Relaxed structures from a DFT study of a single Rh adatom on Rh(111) with Mn in a quarter of its top layer

They can include metastable forms and reference structures, such as a clean host or a free molecule. Learned potentials proposed many of the starting structures, and made any amorphous part.

A clean slab (Mn4Rh60, net moment 6.6 μB), relaxed in r2SCAN+rVV10 with the first 32 atoms held:
64
Lattice="10.7147 0 0 5.3573 9.2792 0 0 0 22.1" pbc="T T F"
Rh 1.339 0.773 2
Rh 4.018 0.773 2
Rh 6.697 0.773 2
Rh 9.375 0.773 2
Rh 2.679 3.093 2
Rh 5.357 3.093 2
Rh 8.036 3.093 2
Rh 10.715 3.093 2
Rh 4.018 5.413 2
Rh 6.697 5.413 2
Rh 9.375 5.413 2
Rh 12.054 5.413 2
Rh 5.357 7.733 2
Rh 8.036 7.733 2
Rh 10.715 7.733 2
Rh 13.393 7.733 2
Rh 2.679 1.546 4.187
Rh 5.357 1.546 4.187
Rh 8.036 1.546 4.187
Rh 10.715 1.546 4.187
Rh 4.018 3.866 4.187
Rh 6.697 3.866 4.187
Rh 9.375 3.866 4.187
Rh 12.054 3.866 4.187
Rh 5.357 6.186 4.187
Rh 8.036 6.186 4.187
Rh 10.715 6.186 4.187
Rh 13.393 6.186 4.187
Rh 6.697 8.506 4.187
Rh 9.375 8.506 4.187
Rh 12.054 8.506 4.187
Rh 14.733 8.506 4.187
Rh 0.004 0.002 6.346
Rh 2.675 0.002 6.346
Rh 5.361 0.002 6.346
Rh 8.032 0.002 6.346
Rh 1.339 2.315 6.346
Rh 6.697 2.315 6.346
Rh 2.683 4.642 6.346
Rh 5.353 4.642 6.346
Rh 8.04 4.642 6.346
Rh 10.711 4.642 6.346
Rh 4.018 6.955 6.346
Rh 9.375 6.955 6.346
Rh 4.018 2.32 6.361
Rh 9.375 2.32 6.361
Rh 6.697 6.959 6.361
Rh 12.054 6.959 6.361
Rh 4.018 0.782 8.499
Rh 9.375 0.782 8.499
Rh 2.686 3.089 8.499
Rh 5.35 3.089 8.499
Rh 8.043 3.089 8.499
Rh 10.707 3.089 8.499
Rh 6.697 5.421 8.499
Rh 12.054 5.421 8.499
Rh 5.365 7.728 8.499
Rh 8.029 7.728 8.499
Rh 10.722 7.728 8.499
Rh 13.386 7.728 8.499
Mn 1.339 0.773 8.629
Mn 6.697 0.773 8.629
Mn 4.018 5.413 8.629
Mn 9.375 5.413 8.629

A clean slab (Mn4Rh60, net moment 11.1 μB), relaxed in PBEsol with the first 32 atoms held:
64
Lattice="10.692 0 0 5.346 9.2596 0 0 0 22.0534" pbc="T T F"
Rh 1.337 0.772 1.996
Rh 4.01 0.772 1.996
Rh 6.683 0.772 1.996
Rh 9.355 0.772 1.996
Rh 2.673 3.087 1.996
Rh 5.346 3.087 1.996
Rh 8.019 3.087 1.996
Rh 10.692 3.087 1.996
Rh 4.01 5.401 1.996
Rh 6.683 5.402 1.996
Rh 9.355 5.401 1.996
Rh 12.028 5.402 1.996
Rh 5.346 7.716 1.996
Rh 8.019 7.716 1.996
Rh 10.692 7.716 1.996
Rh 13.365 7.716 1.996
Rh 2.673 1.543 4.178
Rh 5.346 1.543 4.178
Rh 8.019 1.543 4.178
Rh 10.692 1.543 4.178
Rh 4.01 3.858 4.178
Rh 6.683 3.858 4.178
Rh 9.355 3.858 4.178
Rh 12.028 3.858 4.178
Rh 5.346 6.173 4.178
Rh 8.019 6.173 4.178
Rh 10.692 6.173 4.178
Rh 13.365 6.173 4.178
Rh 6.683 8.488 4.178
Rh 9.355 8.488 4.178
Rh 12.028 8.488 4.178
Rh 14.702 8.488 4.178
Rh 0.004 0.002 6.333
Rh 2.669 0.002 6.333
Rh 5.35 0.002 6.333
Rh 8.015 0.002 6.333
Rh 1.337 2.31 6.333
Rh 4.01 2.315 6.338
Rh 6.683 2.31 6.333
Rh 9.356 2.315 6.338
Rh 2.677 4.632 6.333
Rh 5.342 4.632 6.333
Rh 8.023 4.632 6.333
Rh 10.688 4.632 6.333
Rh 4.01 6.94 6.333
Rh 6.683 6.945 6.338
Rh 9.355 6.94 6.333
Rh 12.028 6.945 6.338
Mn 1.337 0.772 8.512
Rh 4.01 0.78 8.474
Mn 6.683 0.772 8.512
Rh 9.355 0.78 8.474
Rh 2.68 3.082 8.474
Rh 5.339 3.082 8.474
Rh 8.026 3.082 8.474
Rh 10.685 3.082 8.474
Mn 4.01 5.401 8.512
Rh 6.683 5.41 8.474
Mn 9.355 5.401 8.512
Rh 12.028 5.41 8.474
Rh 5.353 7.712 8.474
Rh 8.012 7.712 8.474
Rh 10.699 7.712 8.474
Rh 13.358 7.712 8.474

A clean slab (Mn4Rh60), relaxed in PBEsol with the first 32 atoms held:
64
Lattice="10.692 0 0 5.346 9.2596 0 0 0 22.0534" pbc="T T F"
Rh 1.337 0.772 1.996
Rh 4.01 0.772 1.996
Rh 6.683 0.772 1.996
Rh 9.356 0.772 1.996
Rh 2.673 3.087 1.996
Rh 5.346 3.087 1.996
Rh 8.019 3.087 1.996
Rh 10.692 3.087 1.996
Rh 4.01 5.402 1.996
Rh 6.683 5.402 1.996
Rh 9.356 5.402 1.996
Rh 12.029 5.402 1.996
Rh 5.346 7.716 1.996
Rh 8.019 7.716 1.996
Rh 10.692 7.716 1.996
Rh 13.365 7.716 1.996
Rh 2.673 1.543 4.178
Rh 5.346 1.543 4.178
Rh 8.019 1.543 4.178
Rh 10.692 1.543 4.178
Rh 4.01 3.858 4.178
Rh 6.683 3.858 4.178
Rh 9.356 3.858 4.178
Rh 12.029 3.858 4.178
Rh 5.346 6.173 4.178
Rh 8.019 6.173 4.178
Rh 10.692 6.173 4.178
Rh 13.365 6.173 4.178
Rh 6.683 8.488 4.178
Rh 9.356 8.488 4.178
Rh 12.029 8.488 4.178
Rh 14.702 8.488 4.178
Rh 0.005 0.003 6.334
Rh 2.669 0.003 6.336
Rh 5.351 0.003 6.334
Rh 8.015 0.003 6.336
Rh 1.336 2.31 6.334
Rh 4.011 2.314 6.335
Rh 6.682 2.31 6.334
Rh 9.357 2.314 6.335
Rh 2.678 4.633 6.334
Rh 5.342 4.632 6.336
Rh 8.024 4.633 6.334
Rh 10.688 4.632 6.336
Rh 4.01 6.939 6.334
Rh 6.684 6.944 6.335
Rh 9.355 6.939 6.334
Rh 12.03 6.944 6.335
Mn 1.336 0.772 8.525
Rh 4.01 0.778 8.472
Mn 6.682 0.772 8.525
Rh 9.356 0.778 8.473
Rh 2.681 3.082 8.476
Rh 5.341 3.083 8.472
Rh 8.027 3.082 8.476
Rh 10.687 3.083 8.473
Mn 4.009 5.402 8.525
Rh 6.683 5.408 8.472
Mn 9.355 5.402 8.525
Rh 12.029 5.408 8.473
Rh 5.354 7.712 8.476
Rh 8.014 7.713 8.472
Rh 10.7 7.712 8.476
Rh 13.36 7.713 8.473

A clean slab (Mn4Rh60, net moment 11.7 μB), relaxed in RPBE with the first 32 atoms held:
64
Lattice="10.9002 0 0 5.4501 9.4399 0 0 0 22.4828" pbc="T T F"
Rh 1.363 0.787 2.035
Rh 4.088 0.787 2.035
Rh 6.813 0.787 2.035
Rh 9.538 0.787 2.035
Rh 2.725 3.147 2.035
Rh 5.45 3.147 2.035
Rh 8.175 3.147 2.035
Rh 10.9 3.147 2.035
Rh 4.088 5.507 2.035
Rh 6.813 5.507 2.035
Rh 9.538 5.507 2.035
Rh 12.263 5.507 2.035
Rh 5.45 7.867 2.035
Rh 8.175 7.867 2.035
Rh 10.9 7.867 2.035
Rh 13.625 7.867 2.035
Rh 2.725 1.573 4.26
Rh 5.45 1.573 4.26
Rh 8.175 1.573 4.26
Rh 10.9 1.573 4.26
Rh 4.088 3.933 4.26
Rh 6.813 3.933 4.26
Rh 9.538 3.933 4.26
Rh 12.263 3.933 4.26
Rh 5.45 6.293 4.26
Rh 8.175 6.293 4.26
Rh 10.9 6.293 4.26
Rh 13.625 6.293 4.26
Rh 6.813 8.653 4.26
Rh 9.538 8.653 4.26
Rh 12.263 8.653 4.26
Rh 14.988 8.653 4.26
Rh 0.003 0.002 6.45
Rh 2.722 0.002 6.45
Rh 5.453 0.002 6.45
Rh 8.172 0.002 6.45
Rh 1.363 2.356 6.45
Rh 4.088 2.36 6.46
Rh 6.813 2.356 6.45
Rh 9.538 2.36 6.46
Rh 2.728 4.722 6.45
Rh 5.447 4.722 6.45
Rh 8.178 4.722 6.45
Rh 10.897 4.722 6.45
Rh 4.088 7.076 6.45
Rh 6.813 7.08 6.46
Rh 9.538 7.076 6.45
Rh 12.263 7.08 6.46
Rh 4.088 0.795 8.641
Rh 9.538 0.795 8.641
Rh 2.732 3.142 8.641
Rh 5.443 3.142 8.641
Rh 8.183 3.142 8.641
Rh 10.893 3.142 8.641
Rh 6.813 5.515 8.641
Rh 12.263 5.515 8.641
Rh 5.457 7.862 8.641
Rh 8.168 7.862 8.641
Rh 10.908 7.862 8.641
Rh 13.618 7.862 8.641
Mn 1.363 0.787 8.719
Mn 6.813 0.787 8.719
Mn 4.088 5.507 8.719
Mn 9.538 5.507 8.719

A clean slab (Mn4Rh60), relaxed in RPBE with the first 32 atoms held:
64
Lattice="10.9002 0 0 5.4501 9.4399 0 0 0 22.4828" pbc="T T F"
Rh 1.363 0.787 2.035
Rh 4.088 0.787 2.035
Rh 6.813 0.787 2.035
Rh 9.538 0.787 2.035
Rh 2.725 3.147 2.035
Rh 5.45 3.147 2.035
Rh 8.175 3.147 2.035
Rh 10.9 3.147 2.035
Rh 4.088 5.507 2.035
Rh 6.813 5.507 2.035
Rh 9.538 5.507 2.035
Rh 12.263 5.507 2.035
Rh 5.45 7.867 2.035
Rh 8.175 7.867 2.035
Rh 10.9 7.867 2.035
Rh 13.625 7.867 2.035
Rh 2.725 1.573 4.26
Rh 5.45 1.573 4.26
Rh 8.175 1.573 4.26
Rh 10.9 1.573 4.26
Rh 4.088 3.933 4.26
Rh 6.813 3.933 4.26
Rh 9.538 3.933 4.26
Rh 12.263 3.933 4.26
Rh 5.45 6.293 4.26
Rh 8.175 6.293 4.26
Rh 10.9 6.293 4.26
Rh 13.625 6.293 4.26
Rh 6.813 8.653 4.26
Rh 9.538 8.653 4.26
Rh 12.263 8.653 4.26
Rh 14.988 8.653 4.26
Rh 0.003 0.002 6.453
Rh 2.721 0.002 6.451
Rh 5.454 0.002 6.453
Rh 8.172 0.002 6.451
Rh 1.363 2.356 6.451
Rh 4.087 2.36 6.456
Rh 6.813 2.356 6.451
Rh 9.537 2.359 6.455
Rh 2.728 4.722 6.453
Rh 5.447 4.722 6.451
Rh 8.179 4.722 6.453
Rh 10.897 4.722 6.451
Rh 4.088 7.076 6.451
Rh 6.812 7.079 6.455
Rh 9.538 7.075 6.451
Rh 12.262 7.079 6.456
Rh 4.087 0.792 8.637
Rh 9.537 0.792 8.637
Rh 2.729 3.143 8.637
Rh 5.441 3.142 8.641
Rh 8.18 3.143 8.637
Rh 10.891 3.141 8.641
Rh 6.812 5.512 8.637
Rh 12.262 5.512 8.637
Rh 5.454 7.863 8.637
Rh 8.166 7.861 8.641
Rh 10.904 7.863 8.637
Rh 13.616 7.861 8.641
Mn 1.363 0.787 8.732
Mn 6.813 0.787 8.732
Mn 4.088 5.507 8.732
Mn 9.538 5.507 8.732
